Relaxed crystal structures

Ti4SiN2 (P63/mmc), relaxed in r2SCAN:
{"group": "P6_3/mmc", "cell": {"a": 2.989, "c": 22.354}, "sites": [["Ti", "4f", "1/3", "2/3", 0.0556], ["Ti", "4e", 0, 0, 0.1596], ["Si", "2c", "1/3", "2/3", 0.25], ["N", "4f", "2/3", "1/3", 0.1073]]}

Ti3AgN (Pm-3m), relaxed in r2SCAN:
{"group": "Pm-3m", "cell": {"a": 4.134}, "sites": [["Ti", "3c", 0, 0.5, 0.5], ["Ag", "1a", 0, 0, 0], ["N", "1b", 0.5, 0.5, 0.5]]}

Ti3AgN (Cmcm), relaxed in r2SCAN:
{"group": "Cmcm", "cell": {"a": 3.056, "b": 11.126, "c": 8.372}, "sites": [["Ti", "8f", 0, 0.381, 0.0435], ["Ti", "4c", 0, 0.036, 0.25], ["Ag", "4c", 0, 0.7459, 0.25], ["N", "4a", 0, 0, 0]]}
